Relaxed point defects in SrHfO3 (I4/mcm)

Each is one defect in a periodic cell, named by the atoms that it adds and removes. Nearby atoms may have rearranged, and its site needn't be the most stable one. Unless it was free, the lattice is the bulk crystal's, which may come from another functional.

K in place of one Sr atom (Hf12KO36Sr11, charge -1), loosely relaxed in r2SCAN:
60
Lattice="2.8712 -8.6136 -4.1476 8.6136 -2.8712 4.1476 -2.8712 -8.6136 4.1476" pbc="T T T"
Hf 2.875 -8.614 -4.141
Sr 2.873 -11.495 -2.08
O 2.863 -8.732 -2.074
Sr 5.743 -8.619 -2.068
O 1.204 -13.154 -0.14
O 1.727 -16.09 0.011
Hf 2.859 -14.359 -0.002
O 6.883 -13.216 -0.011
O 4.031 -12.643 -0.022
Hf 0.01 -11.491 0.006
Hf 5.743 -11.485 -0.009
O 1.725 -10.339 0.029
O 7.463 -10.34 0
O 4.599 -9.768 0.009
Hf 2.873 -8.611 -0.01
O 1.145 -7.477 -0.017
O 6.895 -7.465 -0.031
Hf 0.007 -5.75 -0.005
Hf 2.867 -2.88 -0.009
O 1.145 -1.731 -0.022
O 4.077 -6.949 0.106
O 1.665 -4.544 0.111
Sr 5.75 -8.599 2.047
O 5.71 -17.208 2.067
Sr 5.737 -14.364 2.073
K 0.014 -14.346 2.062
O 2.942 -14.333 2.067
O 8.595 -14.314 2.067
Sr 2.868 -11.488 2.07
O 5.734 -11.489 2.07
Sr 8.626 -11.492 2.062
O 0 -11.434 2.071
O 2.846 -8.656 2.074
Sr 0 -8.618 2.073
O 8.511 -8.607 2.073
O -0.008 -5.818 2.07
Sr 2.861 -5.74 2.074
O 5.771 -5.734 2.075
Sr 8.616 -5.745 2.083
O 2.896 -2.844 2.074
O 7.414 -18.432 4.045
O 6.892 -15.501 4.13
Hf 2.868 -14.357 4.136
O 7.482 -12.622 4.119
Hf 2.863 -8.62 4.142
O 4.592 -7.471 4.139
O 1.729 -6.886 4.122
Hf 5.743 -5.745 4.144
O 6.888 -4.027 4.13
Hf 5.754 -17.228 4.151
O 4.612 -13.221 4.156
O 1.736 -12.623 4.169
Hf 5.748 -11.488 4.151
O 4.008 -10.354 4.159
O 1.131 -9.751 4.159
O 6.878 -9.761 4.164
O 7.457 -6.896 4.171
Sr 2.882 -11.477 6.231
O 5.774 -11.525 6.218
Sr 5.75 -8.614 6.212

K in place of one Sr atom (Hf12KO36Sr11, charge +1), loosely relaxed in r2SCAN:
60
Lattice="2.8712 -8.6136 -4.1476 8.6136 -2.8712 4.1476 -2.8712 -8.6136 4.1476" pbc="T T T"
Sr 2.896 -11.464 -2.185
O 2.85 -8.668 -2.078
Sr 5.703 -8.706 -2.087
K 2.691 -5.878 -1.977
O 4.087 -12.717 -0.272
O 6.94 -7.35 -0.261
Hf 2.971 -14.432 -0.166
O 1.726 -16.056 0.003
Hf 5.732 -11.502 -0.032
O 1.745 -10.436 -0.028
O 7.399 -10.258 0.022
O 4.537 -9.825 0.023
Hf 2.849 -8.628 -0.019
O 1.124 -7.463 0.019
O 1.178 -1.69 0.034
O 6.954 -13.189 0.076
O 4.121 -7 0.136
Hf 5.723 -5.708 0.08
O 1.634 -4.531 0.194
O 1.807 -13.352 1.176
O 5.782 -17.192 2.027
O 2.809 -14.183 1.985
O 5.602 -11.549 2.041
Sr 8.622 -11.374 1.982
Sr 5.748 -8.596 1.984
O 8.514 -8.57 2.032
O -0.325 -5.721 2.043
O 8.744 -14.636 2.117
Sr 5.771 -14.377 2.1
Sr 2.956 -11.375 2.052
O -0.131 -11.292 2.052
Sr -0.044 -8.658 2.077
O 2.786 -8.694 2.059
Sr 2.969 -5.727 2.078
O 5.772 -5.712 2.073
Sr 8.622 -5.726 2.116
O 3.003 -2.796 2.058
Sr 5.729 -2.824 2.127
O 7.488 -12.622 3.929
O 7.358 -18.476 3.968
O 6.867 -9.791 4.038
O 4.568 -7.455 4.034
Hf 5.752 -17.197 4.104
O 6.999 -15.548 4.146
O 4.603 -13.227 4.141
O 1.72 -12.636 4.134
Hf 0.008 -11.5 4.125
Hf 5.71 -11.492 4.107
O 1.143 -9.754 4.144
Hf -2.858 -8.601 4.142
Hf 2.855 -8.638 4.117
Hf 8.583 -8.611 4.103
O 1.749 -6.883 4.132
O 7.462 -6.896 4.053
Hf 8.546 -14.218 4.159
O 4.044 -10.322 4.212
Hf 5.771 -5.772 4.184
O 6.919 -4.06 4.171
Sr 5.629 -8.709 6.051
O 5.863 -11.569 6.181
